Relaxed crystal structures

Ca4GaSn3 (Pmm2), relaxed in PBEsol:
{"group": "Pmm2", "cell": {"a": 4.325, "b": 4.643, "c": 11.337}, "sites": [["Ca", "1a", 0, 0, 0], ["Ca", "1b", 0, 0.5, 0.4878], ["Ca", "1c", 0.5, 0, 0.717], ["Ca", "1d", 0.5, 0.5, 0.2229], ["Ga", "1a", 0, 0, 0.2764], ["Sn", "1b", 0, 0.5, 0.7726], ["Sn", "1c", 0.5, 0, 0.4305], ["Sn", "1d", 0.5, 0.5, 0.9408]]}
